Relaxed structures from a DFT study of a free-standing (-111) film of 5 cation layers cut from monoclinic (P21/c) HfO2; with 3 H2O taken up on each face per 44 Å² cell

They can include metastable forms, forms that only their symmetry keeps from distorting, and reference structures, such as a clean host or a free molecule. Many lattices were held, and may come from another functional. Learned potentials proposed many of the starting structures, and made any amorphous part.

A film (12 H, 20 Hf and 46 O atoms), relaxed in r2SCAN+rVV10:
78
Lattice="6.6928 0 0 3.2212 6.5086 0 0 0 31.9" pbc="T T F"
H 4.854 4.12 7.022
H 1.792 1.052 7.077
O 4.184 4.808 7.152
H 4.731 5.665 7.24
H 3.9 0.753 7.369
O 4.9 0.887 7.401
H 8.479 6.491 7.398
O 2.328 0.461 7.616
H 8.221 3.758 7.652
O 8.344 4.407 8.349
O 5.575 3.464 8.907
O 0.143 0.059 9.162
Hf 3.627 4.409 9.327
O 3.346 2.372 9.363
Hf 5.355 1.482 9.564
Hf 2.057 0.81 9.76
O 7.205 6.428 9.839
Hf 7.017 4.408 10.052
O 7.333 2.257 10.342
O 5.09 5.3 10.57
O 2.303 4.499 10.884
O 5.129 1.852 11.558
O 2.34 1.075 11.932
O 6.825 4.174 12.168
Hf 7.067 1.982 12.459
O 3.396 6.467 12.611
Hf 5.329 5.587 12.736
Hf 8.804 4.904 12.884
O 4.043 4.018 13.022
Hf 3.844 1.992 13.149
O 7.305 6.32 13.462
O 1.873 2.899 13.669
O 5.775 2.107 14.042
O 5.134 5.995 14.718
O 9.043 5.185 15.082
O 3.61 1.771 15.292
Hf 7.076 6.096 15.599
O 6.873 4.068 15.728
Hf 2.116 3.182 15.863
Hf 5.58 2.511 16.036
O 0.823 1.625 16.171
Hf 3.841 6.106 16.299
O 4.086 3.921 16.606
O 5.345 0.508 16.817
O 5.782 6.207 17.18
O 1.921 3.587 17.856
O 5.823 2.794 18.23
O 3.612 5.881 18.437
Hf 3.852 3.701 18.749
O 3.653 1.674 18.876
Hf 5.584 0.789 19.015
Hf 2.366 0.106 19.162
O 7.52 5.735 19.287
Hf 7.322 3.712 19.439
O 0.871 1.518 19.73
O 5.356 4.618 19.967
O 2.567 3.841 20.341
O 5.393 1.194 21.014
O 2.606 0.393 21.329
O 7.056 3.435 21.557
Hf 0.679 1.285 21.846
Hf 5.64 4.882 22.138
O 3.713 5.773 22.06
Hf 2.342 4.21 22.335
O 4.35 3.321 22.534
Hf 4.069 1.283 22.572
O 7.554 5.634 22.736
O 2.122 2.228 22.992
O 6.045 1.287 23.549
H 6.169 1.932 24.248
O 5.369 5.23 24.283
O 2.796 4.805 24.499
H 3.796 4.939 24.53
H 9.131 5.709 24.503
H 2.967 0.023 24.657
O 3.513 0.881 24.746
H 5.903 4.636 24.821
H 2.843 1.568 24.878

A film (12 H, 20 Hf and 46 O atoms), relaxed in r2SCAN+rVV10:
78
Lattice="6.6928 0 0 3.2212 6.5086 0 0 0 32.1" pbc="T T F"
H 4.85 4.121 7.011
H 1.795 1.055 7.063
O 4.179 4.808 7.137
H 4.725 5.666 7.225
H 3.895 0.748 7.359
O 4.896 0.881 7.391
H 8.474 6.486 7.39
O 2.325 0.458 7.602
H 8.219 3.771 7.632
O 8.341 4.41 8.336
O 5.572 3.466 8.891
O 0.14 0.06 9.15
O 3.343 2.373 9.347
Hf 3.624 4.411 9.313
Hf 5.351 1.484 9.548
Hf 2.054 0.811 9.746
O 7.202 6.43 9.829
Hf 7.013 4.409 10.038
O 7.33 2.259 10.327
O 5.087 5.301 10.556
O 2.3 4.498 10.87
O 5.125 1.857 11.542
O 2.337 1.078 11.917
O 6.822 4.178 12.154
Hf 7.064 1.985 12.443
O 3.393 6.471 12.593
Hf 5.326 5.591 12.724
Hf 8.8 4.909 12.868
O 4.039 4.023 13.011
Hf 3.841 1.996 13.132
O 7.302 6.325 13.447
O 1.87 2.904 13.652
O 5.773 2.11 14.026
O 5.13 6.004 14.704
O 9.04 5.193 15.065
O 3.606 1.779 15.275
Hf 7.072 6.104 15.586
O 6.869 4.076 15.714
Hf 2.114 3.19 15.839
Hf 5.577 2.515 16.018
O 0.82 1.635 16.152
Hf 3.834 6.118 16.286
O 4.086 3.931 16.585
O 5.341 0.517 16.801
O 5.776 6.22 17.165
O 1.924 3.588 17.834
O 5.816 2.804 18.213
O 3.606 5.89 18.422
Hf 3.853 3.713 18.719
O 3.652 1.688 18.87
Hf 5.577 0.799 19.025
Hf 2.363 0.124 19.145
O 7.512 5.74 19.264
Hf 7.319 3.717 19.406
O 0.871 1.528 19.702
O 5.349 4.632 19.946
O 2.57 3.863 20.316
O 5.399 1.181 21.02
O 2.588 0.414 21.321
O 7.051 3.418 21.502
Hf 0.678 1.298 21.828
Hf 5.65 4.866 22.077
O 3.724 5.776 22.092
Hf 2.35 4.222 22.285
Hf 4.031 1.283 22.625
O 4.355 3.333 22.553
O 7.545 5.615 22.636
O 2.105 2.277 22.982
O 6.075 1.252 23.557
H 6.153 1.922 24.243
H 9.36 6.101 24.226
O 5.571 5.112 24.278
O 2.732 5.151 24.522
H 6.058 5.999 24.547
O 3.584 0.762 24.634
H 4.672 5.078 24.644
H 2.951 1.41 24.96
H 8.65 5.046 25.089

A film (12 H, 20 Hf and 46 O atoms), relaxed in r2SCAN+rVV10:
78
Lattice="6.6928 0 0 3.2212 6.5086 0 0 0 31.8" pbc="T T F"
H 1.792 1.096 7.024
H 4.859 4.162 6.978
O 4.185 4.847 7.101
H 4.728 5.707 7.188
H 5.255 0.02 7.35
H 3.899 0.793 7.319
O 4.899 0.924 7.353
O 2.326 0.503 7.563
H 8.22 3.804 7.596
O 8.345 4.445 8.298
O 5.575 3.502 8.854
O 0.142 0.097 9.112
O 3.347 2.41 9.314
Hf 3.627 4.448 9.275
Hf 5.355 1.521 9.513
Hf 2.057 0.848 9.708
O 7.205 6.467 9.788
Hf 7.017 4.446 10.001
O 7.333 2.296 10.291
O 5.091 5.338 10.518
O 2.303 4.538 10.833
O 5.129 1.89 11.507
O 2.341 1.113 11.88
O 6.825 4.213 12.117
Hf 7.067 2.02 12.408
O 3.397 6.506 12.559
Hf 5.33 5.625 12.684
Hf 8.804 4.942 12.832
O 4.043 4.057 12.97
Hf 3.844 2.03 13.097
O 7.305 6.359 13.409
O 1.874 2.938 13.617
O 5.775 2.145 13.991
O 5.135 6.035 14.666
O 9.043 5.225 15.029
O 3.61 1.811 15.24
Hf 7.077 6.136 15.547
O 6.873 4.108 15.674
Hf 2.116 3.222 15.81
Hf 5.58 2.552 15.983
O 0.824 1.665 16.119
Hf 3.841 6.146 16.246
O 4.086 3.962 16.553
O 5.346 0.549 16.764
O 5.782 6.246 17.127
O 1.92 3.629 17.803
O 5.822 2.836 18.176
O 3.612 5.924 18.384
Hf 3.852 3.744 18.696
O 3.653 1.717 18.823
Hf 5.584 0.832 18.962
Hf 2.366 0.149 19.109
O 7.52 5.777 19.235
Hf 7.321 3.754 19.386
O 0.871 1.561 19.677
O 5.355 4.661 19.913
O 2.567 3.885 20.287
O 5.393 1.238 20.961
O 2.606 0.436 21.275
O 7.056 3.479 21.503
Hf 0.679 1.329 21.793
O 3.713 5.817 22.005
Hf 5.639 4.926 22.085
Hf 2.342 4.254 22.281
Hf 4.068 1.327 22.518
O 4.35 3.365 22.481
O 7.554 5.678 22.682
O 2.121 2.272 22.939
O 6.044 1.33 23.495
H 6.167 1.974 24.196
O 5.37 5.274 24.229
O 2.797 4.85 24.444
H 9.132 5.754 24.448
H 3.797 4.983 24.476
H 2.968 0.07 24.605
O 3.512 0.928 24.694
H 2.84 1.614 24.822
H 5.904 4.68 24.767
